Relaxed structures from a DFT study of Si on Ga's site at the Ga core of the 30° Shockley partial in GaAs (F-43m)

They can include metastable forms and reference structures, such as a clean host or a free molecule. Learned potentials proposed many of the starting structures, and made any amorphous part.

The defect in the dipole's cell (As288Ga287Si, charge +1), relaxed in r2SCAN:
576
Lattice="21.4436 -19.6645 0.9696 20.3312 19.6645 -0.8532 0 0 16.0337" pbc="T T T"
As 12.494 9.409 -0.36
Ga 28.719 10.226 -0.287
As 17.193 6.13 -0.184
As 24.146 6.126 -0.151
Ga 19.51 6.938 -0.151
Ga 26.454 6.938 -0.205
As 19.487 9.392 -0.163
As 26.42 9.39 -0.209
Ga 14.824 10.219 -0.233
Ga 21.798 10.212 -0.157
As 14.852 12.678 -0.206
Ga 24.116 13.485 -0.151
As 21.911 2.848 -0.072
Ga 17.259 3.678 -0.118
Ga 24.213 3.671 -0.097
As 21.808 12.664 -0.123
Ga 17.18 13.494 -0.132
As 24.14 15.936 -0.076
Ga 22.024 0.394 0.046
As 17.25 15.947 -0.046
Ga 19.578 16.783 -0.019
As 12.971 -0.457 0.141
Ga 15.216 0.412 0.053
Ga 26.858 -2.855 0.237
Ga 12.991 -2.918 0.287
As 29.294 -6.935 0.401
As 31.642 -3.584 0.395
Ga 10.733 -6.304 0.469
Ga 31.621 -6.065 0.495
As 10.76 -3.896 0.476
As 8.394 -7.005 0.595
Ga 6.104 -2.895 0.72
Ga 33.997 -2.804 0.861
As 6.143 -0.423 0.859
Ga 3.905 0.445 0.966
As 41.224 -0.422 1.099
Ga 38.934 0.413 1.16
As 4.222 2.886 1.204
As 34.162 -0.364 1.279
Ga 6.583 3.689 1.268
As 6.639 6.146 1.369
Ga 34.488 3.747 1.505
As 34.525 6.189 1.534
Ga 8.984 6.932 1.558
Ga 11.331 10.257 1.619
As 11.428 2.81 1.683
As 32.188 2.996 1.673
As 13.689 6.131 1.721
Ga 29.905 6.997 1.673
As 29.881 9.437 1.697
As 9.585 -0.62 1.763
Ga 13.743 3.674 1.797
As 27.616 6.138 1.792
Ga 16.014 6.945 1.803
As 15.999 9.402 1.784
Ga 18.317 10.219 1.829
Ga 25.268 10.207 1.805
As 25.266 12.657 1.832
As 18.431 2.853 1.909
As 25.376 2.864 1.914
Ga 20.742 3.664 1.919
Ga 27.676 3.68 1.851
As 20.677 6.119 1.859
Ga 22.986 6.937 1.854
As 22.959 9.391 1.854
As 18.337 12.672 1.872
Ga 20.652 13.496 1.883
As 23.218 -0.422 2.047
As 30.041 -0.407 1.954
Ga 25.516 0.407 2.011
As 20.711 15.946 1.976
Ga 23.027 16.779 1.956
As 16.277 -0.418 2.114
Ga 11.769 0.397 2.075
Ga 18.575 0.403 2.069
As 18.73 -16.789 2.208
Ga 21.042 -15.96 2.176
As 21.043 -3.688 2.19
Ga 16.41 -2.871 2.217
Ga 23.355 -2.874 2.192
As 21.108 -13.505 2.251
Ga 16.498 -12.671 2.311
Ga 23.428 -12.686 2.261
As 16.5 -10.221 2.333
As 23.451 -10.23 2.289
Ga 18.811 -9.408 2.29
Ga 25.776 -9.415 2.332
As 18.789 -6.956 2.273
As 25.768 -6.958 2.306
Ga 21.102 -6.142 2.257
As 14.117 -3.705 2.307
As 28.05 -3.677 2.284
Ga 30.37 -2.82 2.32
Ga 14.158 -6.159 2.352
Ga 28.092 -6.134 2.377
Ga 9.561 -3.007 2.407
Ga 32.168 0.655 2.376
As 30.453 -10.256 2.485
Ga 11.871 -9.441 2.468
As 11.862 -6.998 2.495
As 32.792 -6.932 2.536
Ga 7.239 -6.195 2.613
As 7.254 -3.753 2.668
Ga 7.499 0.418 2.745
Ga 35.13 -6.146 2.756
As 35.189 -3.689 2.843
Ga 37.543 -2.885 2.936
As 2.835 -0.424 2.975
Ga 0.549 0.417 3.038
As 37.79 -0.435 3.147
Ga 35.506 0.368 3.244
As 7.799 2.83 3.26
As 35.616 2.856 3.459
Ga 10.173 3.59 3.609
As 10.168 6.075 3.595
Ga 33.38 6.989 3.56
Ga 31.083 3.846 3.688
As 31.049 6.261 3.678
Ga 12.496 6.934 3.7
As 12.503 9.408 3.653
Ga 28.729 10.226 3.725
As 14.927 2.853 3.845
As 28.84 2.861 3.84
As 17.187 6.123 3.824
Ga 19.505 6.93 3.85
Ga 26.464 6.948 3.804
As 19.484 9.388 3.834
As 26.413 9.4 3.807
Ga 14.835 10.225 3.78
Ga 21.781 10.23 3.846
As 14.843 12.686 3.807
Ga 24.137 13.497 3.847
As 21.916 2.85 3.932
Ga 17.252 3.666 3.893
Ga 24.214 3.677 3.915
As 24.151 6.143 3.863
As 21.821 12.676 3.873
Ga 17.169 13.496 3.872
As 24.185 15.951 3.927
Ga 22.061 0.397 4.042
Ga 28.912 0.379 3.979
As 17.232 15.947 3.975
Ga 19.563 16.765 3.999
As 19.767 -0.42 4.064
As 26.626 -0.422 4.056
Ga 15.058 0.408 4.087
As 22.184 -16.786 4.174
Ga 17.578 -15.965 4.231
Ga 24.513 -15.954 4.185
As 17.578 -3.692 4.217
As 24.53 -3.694 4.22
Ga 19.88 -2.873 4.185
As 12.734 -0.435 4.198
As 17.639 -13.507 4.298
As 24.585 -13.499 4.269
Ga 19.95 -12.686 4.263
Ga 26.917 -12.685 4.333
As 19.965 -10.23 4.291
Ga 15.35 -9.413 4.35
Ga 22.282 -9.414 4.289
As 15.329 -6.965 4.34
As 22.266 -6.959 4.271
Ga 17.633 -6.144 4.279
Ga 24.586 -6.148 4.295
Ga 12.944 -2.884 4.299
Ga 26.847 -2.867 4.253
As 13.049 -10.241 4.436
As 26.952 -10.224 4.351
As 29.297 -6.932 4.409
As 31.657 -3.581 4.399
Ga 29.286 -9.405 4.46
Ga 10.676 -6.14 4.486
Ga 31.626 -6.063 4.5
As 10.639 -3.661 4.5
As 8.386 -6.991 4.601
Ga 6.175 -2.897 4.719
As 6.419 -0.436 4.816
Ga 34.036 -2.842 4.853
Ga 4.093 0.416 4.938
Ga 32.254 0.65 4.86
As 41.155 -0.434 5.133
Ga 38.866 0.412 5.204
As 4.251 2.872 5.203
As 34.378 -0.43 5.274
Ga 6.599 3.677 5.261
As 6.649 6.138 5.366
Ga 34.51 3.752 5.484
As 34.534 6.193 5.543
As 32.227 2.975 5.637
Ga 8.989 6.932 5.559
Ga 11.33 10.26 5.625
As 11.39 2.789 5.715
As 13.683 6.118 5.736
Ga 29.907 7.003 5.709
As 29.89 9.441 5.712
Ga 13.728 3.653 5.816
Ga 27.672 3.678 5.828
As 27.619 6.136 5.797
Ga 16.014 6.938 5.812
As 16.016 9.397 5.8
Ga 18.338 10.228 5.823
Ga 25.281 10.215 5.835
As 25.265 12.655 5.84
As 30.242 -0.35 5.948
As 18.437 2.854 5.915
As 25.375 2.854 5.918
Ga 20.749 3.653 5.926
As 20.677 6.111 5.86
Ga 22.981 6.915 5.881
As 22.93 9.406 5.897
As 18.332 12.674 5.876
Ga 20.65 13.471 5.873
Ga 23.037 16.779 5.949
Ga 18.594 0.403 6.042
Ga 25.481 0.397 6.047
As 20.724 15.926 5.985
As 16.303 -0.422 6.06
As 23.192 -0.426 6.075
As 18.717 -16.79 6.221
Ga 21.032 -15.958 6.188
As 21.04 -3.69 6.205
Ga 16.413 -2.875 6.21
Ga 23.351 -2.878 6.204
As 21.102 -13.503 6.261
Ga 16.505 -12.668 6.318
Ga 23.422 -12.679 6.271
As 16.503 -10.219 6.347
As 23.451 -10.223 6.297
Ga 18.813 -9.408 6.302
Ga 25.777 -9.408 6.343
As 18.788 -6.955 6.287
As 25.775 -6.949 6.314
Ga 14.165 -6.162 6.345
Ga 21.1 -6.143 6.269
As 14.121 -3.709 6.284
As 28.074 -3.659 6.289
Ga 30.398 -2.783 6.319
Ga 11.63 0.388 6.271
Ga 11.88 -9.443 6.44
As 11.867 -7.003 6.435
Ga 28.103 -6.121 6.384
As 30.454 -10.257 6.49
As 32.788 -6.93 6.546
Ga 7.243 -6.206 6.631
Ga 9.529 -3.005 6.625
As 7.228 -3.77 6.714
Ga 35.124 -6.141 6.776
As 35.171 -3.685 6.879
As 2.873 -0.421 6.914
Ga 7.353 0.434 6.947
Ga 37.52 -2.874 6.957
Ga 0.583 0.418 6.993
As 37.704 -0.417 7.203
As 9.52 -0.612 7.254
Ga 35.408 0.446 7.334
As 7.761 2.853 7.289
As 35.599 2.902 7.48
Ga 10.151 3.606 7.631
As 10.158 6.085 7.606
Ga 33.374 6.994 7.567
Ga 31.086 3.726 7.675
As 31.071 6.18 7.677
Ga 12.491 6.937 7.708
As 12.5 9.41 7.656
Ga 28.738 10.228 7.729
As 28.814 2.884 7.839
As 17.21 6.151 7.834
Ga 26.469 6.928 7.811
As 26.438 9.382 7.807
Ga 14.832 10.222 7.783
As 14.851 12.68 7.811
Ga 28.999 0.438 7.913
As 21.913 2.844 7.945
As 14.957 2.861 7.853
Ga 17.271 3.689 7.899
Ga 24.219 3.653 7.92
As 24.16 6.112 7.866
Ga 19.544 6.922 7.867
As 19.547 9.413 7.856
Si 21.805 10.209 7.86
As 21.804 12.605 7.891
Ga 17.175 13.498 7.884
Ga 24.141 13.461 7.864
As 24.128 15.916 7.941
As 26.698 -0.41 8.034
As 17.248 15.948 7.971
Ga 19.578 16.776 7.998
As 19.723 -0.42 8.082
Ga 15.22 0.418 8.07
Ga 22.025 0.389 8.063
As 22.194 -16.787 8.172
Ga 17.579 -15.961 8.246
Ga 24.522 -15.957 8.183
As 17.562 -3.688 8.228
As 24.541 -3.687 8.226
Ga 19.867 -2.872 8.195
As 12.974 -0.452 8.158
As 17.639 -13.504 8.31
As 24.589 -13.502 8.268
Ga 19.95 -12.685 8.275
Ga 26.923 -12.695 8.334
As 19.969 -10.229 8.301
Ga 22.285 -9.412 8.299
As 22.272 -6.957 8.279
Ga 17.621 -6.142 8.29
Ga 24.592 -6.142 8.302
Ga 12.993 -2.914 8.304
Ga 26.859 -2.859 8.254
As 13.028 -10.221 8.446
As 26.953 -10.231 8.357
Ga 15.339 -9.413 8.36
As 15.313 -6.961 8.352
As 29.293 -6.935 8.418
As 31.64 -3.583 8.411
Ga 29.285 -9.409 8.467
Ga 10.739 -6.302 8.486
Ga 31.62 -6.064 8.512
As 10.762 -3.893 8.492
As 8.398 -7.005 8.612
Ga 6.099 -2.909 8.736
Ga 33.994 -2.804 8.878
As 6.14 -0.433 8.875
Ga 3.904 0.441 8.983
As 41.224 -0.428 9.116
Ga 38.934 0.41 9.177
As 4.222 2.882 9.221
As 34.16 -0.363 9.296
Ga 6.583 3.687 9.284
As 6.639 6.144 9.386
Ga 34.489 3.747 9.522
As 34.526 6.189 9.553
Ga 8.984 6.932 9.573
Ga 11.331 10.258 9.634
As 11.431 2.812 9.699
As 32.189 2.995 9.692
As 13.695 6.134 9.737
Ga 29.913 6.994 9.688
As 29.892 9.434 9.712
As 9.586 -0.619 9.779
Ga 13.747 3.677 9.815
As 27.625 6.132 9.809
Ga 16.022 6.947 9.825
Ga 22.981 6.918 9.849
As 16.021 9.404 9.792
As 22.934 9.41 9.814
Ga 25.284 10.22 9.799
As 18.432 2.854 9.928
As 25.383 2.854 9.929
Ga 20.745 3.654 9.939
Ga 27.681 3.674 9.867
As 20.677 6.113 9.888
Ga 18.339 10.233 9.878
As 18.329 12.679 9.893
As 25.271 12.661 9.859
Ga 20.645 13.472 9.932
As 30.041 -0.407 9.972
Ga 25.519 0.398 10.027
As 20.715 15.928 9.984
Ga 23.028 16.772 9.976
As 16.278 -0.416 10.13
As 23.219 -0.424 10.065
Ga 11.77 0.399 10.092
Ga 18.576 0.403 10.086
As 18.731 -16.791 10.225
Ga 21.042 -15.96 10.192
As 21.043 -3.689 10.207
Ga 16.411 -2.87 10.233
Ga 23.356 -2.876 10.209
As 21.107 -13.505 10.268
Ga 16.499 -12.671 10.328
Ga 23.427 -12.686 10.278
As 23.45 -10.23 10.306
Ga 18.812 -9.408 10.307
Ga 25.775 -9.415 10.349
As 18.79 -6.956 10.29
As 25.767 -6.959 10.323
Ga 21.102 -6.142 10.274
As 14.118 -3.704 10.323
As 28.05 -3.678 10.302
Ga 30.37 -2.82 10.338
As 16.502 -10.221 10.352
Ga 14.16 -6.158 10.368
Ga 28.091 -6.134 10.395
Ga 9.562 -3.006 10.423
Ga 32.168 0.655 10.394
As 30.453 -10.256 10.5
Ga 11.879 -9.44 10.484
As 11.864 -6.998 10.512
As 32.792 -6.931 10.552
Ga 7.249 -6.194 10.632
As 7.254 -3.753 10.687
Ga 35.13 -6.144 10.775
Ga 7.497 0.414 10.761
As 35.187 -3.688 10.86
Ga 37.54 -2.885 10.955
As 2.834 -0.429 10.991
Ga 0.55 0.418 11.052
As 37.788 -0.435 11.163
Ga 35.504 0.368 11.261
As 7.799 2.827 11.276
As 35.615 2.856 11.477
Ga 10.173 3.589 11.625
As 10.167 6.074 11.61
Ga 33.38 6.989 11.577
Ga 31.083 3.847 11.706
As 31.049 6.262 11.697
Ga 12.495 6.934 11.716
As 12.504 9.408 11.662
Ga 28.728 10.226 11.728
As 17.187 6.122 11.845
Ga 26.464 6.947 11.813
As 26.412 9.4 11.806
Ga 14.836 10.225 11.789
As 14.844 12.686 11.822
As 14.927 2.853 11.863
As 28.84 2.862 11.86
Ga 17.252 3.666 11.913
Ga 24.214 3.676 11.919
As 24.152 6.141 11.863
Ga 19.506 6.93 11.884
As 19.484 9.388 11.872
Ga 21.781 10.23 11.874
As 21.821 12.675 11.912
Ga 17.169 13.497 11.908
Ga 24.137 13.497 11.882
As 24.185 15.951 11.948
Ga 28.911 0.38 11.998
As 21.916 2.85 11.953
As 17.231 15.948 11.991
Ga 19.561 16.768 12.009
As 19.767 -0.42 12.081
As 26.626 -0.421 12.076
Ga 15.058 0.408 12.104
Ga 22.061 0.396 12.06
As 22.185 -16.786 12.19
Ga 17.578 -15.966 12.248
Ga 24.514 -15.954 12.201
As 17.578 -3.692 12.234
As 24.53 -3.694 12.237
Ga 19.88 -2.873 12.202
As 12.734 -0.435 12.214
As 17.639 -13.507 12.316
As 24.586 -13.499 12.285
Ga 19.95 -12.686 12.281
Ga 26.918 -12.685 12.349
As 19.965 -10.23 12.309
Ga 22.282 -9.413 12.307
As 22.266 -6.959 12.288
Ga 17.633 -6.145 12.296
Ga 24.586 -6.148 12.312
Ga 12.943 -2.884 12.316
Ga 26.847 -2.867 12.271
As 26.953 -10.224 12.368
Ga 15.35 -9.413 12.368
As 15.329 -6.965 12.357
As 29.298 -6.932 12.426
As 31.657 -3.581 12.417
As 13.048 -10.241 12.455
Ga 29.286 -9.405 12.477
Ga 10.676 -6.14 12.503
Ga 31.626 -6.063 12.517
As 10.639 -3.661 12.516
As 8.386 -6.992 12.622
Ga 6.175 -2.898 12.74
As 6.419 -0.436 12.833
Ga 34.035 -2.842 12.872
Ga 32.253 0.651 12.879
Ga 4.093 0.416 12.954
As 41.154 -0.432 13.142
Ga 38.866 0.413 13.219
As 4.251 2.872 13.218
As 34.377 -0.43 13.292
Ga 6.599 3.678 13.277
As 6.65 6.139 13.382
Ga 34.509 3.753 13.502
As 34.533 6.193 13.561
Ga 8.989 6.932 13.574
Ga 11.332 10.259 13.639
As 11.386 2.787 13.731
As 32.226 2.976 13.656
Ga 29.9 7.006 13.725
As 29.878 9.443 13.727
Ga 13.723 3.65 13.832
Ga 27.667 3.684 13.844
As 13.677 6.114 13.751
As 27.611 6.142 13.814
Ga 16.006 6.935 13.833
As 15.996 9.394 13.808
Ga 25.266 10.203 13.831
As 18.437 2.853 13.934
As 25.369 2.864 13.933
Ga 20.746 3.664 13.945
As 20.68 6.119 13.888
Ga 22.988 6.935 13.875
As 22.958 9.388 13.857
Ga 18.315 10.213 13.872
As 18.34 12.667 13.898
As 25.26 12.65 13.869
Ga 20.655 13.495 13.923
As 30.241 -0.349 13.966
As 20.718 15.946 13.993
Ga 23.034 16.785 13.97
As 16.302 -0.423 14.077
As 23.191 -0.425 14.093
Ga 18.594 0.402 14.058
Ga 25.479 0.405 14.063
As 18.717 -16.789 14.238
Ga 21.032 -15.957 14.204
As 21.04 -3.69 14.222
Ga 16.412 -2.876 14.227
Ga 23.351 -2.876 14.221
As 21.103 -13.502 14.277
Ga 16.504 -12.668 14.335
Ga 23.422 -12.678 14.288
As 23.452 -10.223 14.314
Ga 18.812 -9.407 14.319
As 18.788 -6.955 14.305
As 25.776 -6.949 14.332
Ga 21.099 -6.143 14.286
As 14.12 -3.711 14.301
As 28.074 -3.657 14.307
Ga 30.399 -2.782 14.337
Ga 11.628 0.386 14.288
As 16.502 -10.219 14.365
Ga 25.779 -9.407 14.36
Ga 14.163 -6.163 14.362
Ga 28.103 -6.119 14.402
As 30.455 -10.257 14.505
Ga 11.871 -9.444 14.455
As 11.865 -7.003 14.453
As 32.789 -6.93 14.562
Ga 9.528 -3.006 14.641
Ga 7.233 -6.208 14.651
As 7.228 -3.771 14.733
Ga 35.125 -6.143 14.795
As 35.173 -3.686 14.895
As 2.873 -0.415 14.93
Ga 37.522 -2.873 14.976
Ga 0.582 0.419 15.007
Ga 7.354 0.438 14.964
As 37.705 -0.416 15.219
As 9.519 -0.613 15.271
As 7.76 2.856 15.305
Ga 35.409 0.446 15.351
As 35.599 2.902 15.497
Ga 10.15 3.606 15.648
As 10.156 6.084 15.622
Ga 33.369 6.994 15.584
Ga 31.082 3.73 15.692
As 31.064 6.183 15.694
Ga 12.488 6.936 15.725
Ga 28.997 0.443 15.93
As 14.947 2.851 15.869
As 28.809 2.889 15.856
As 19.723 -0.419 16.099
As 26.695 -0.404 16.051
As 22.193 -16.786 16.188
Ga 24.522 -15.956 16.199
As 17.561 -3.688 16.245
As 24.541 -3.685 16.243
Ga 19.866 -2.872 16.212
Ga 17.579 -15.96 16.263
As 17.639 -13.503 16.326
As 24.59 -13.501 16.285
Ga 19.95 -12.684 16.292
As 19.969 -10.228 16.318
Ga 22.286 -9.411 16.316
As 22.272 -6.956 16.296
Ga 17.62 -6.143 16.306
Ga 24.592 -6.141 16.319
Ga 26.924 -12.695 16.35
As 26.955 -10.231 16.374
Ga 15.333 -9.413 16.377
As 15.312 -6.961 16.368
As 13.02 -10.22 16.463
Ga 29.288 -9.409 16.483
